Relaxed structures from a DFT study of the gas-phase abstraction IrCl3 + CH3 → IrCl2 + CH3Cl

They can include metastable forms and fragments. Learned potentials proposed many of the starting structures.

A free molecule (2 Cl and 1 Ir atoms, quartet), relaxed in ωB97X-D3(BJ):
3
pbc="F F F"
Ir -0.003 0 0.001
Cl 0.472 1.833 1.097
Cl -0.469 -1.834 -1.098

The reactants' complex (1 C, 3 Cl, 3 H and 1 Ir atoms, quartet), relaxed in ωB97X-D3(BJ):
8
pbc="F F F"
Ir -0.76 0.301 -0.456
Cl -1.814 -1.569 0.062
Cl -0.106 2.39 -0.178
Cl -1.574 0.526 -2.564
C 0.864 -0.335 0.639
H 1.744 0.252 0.347
H 1.026 -1.403 0.45
H 0.62 -0.163 1.7
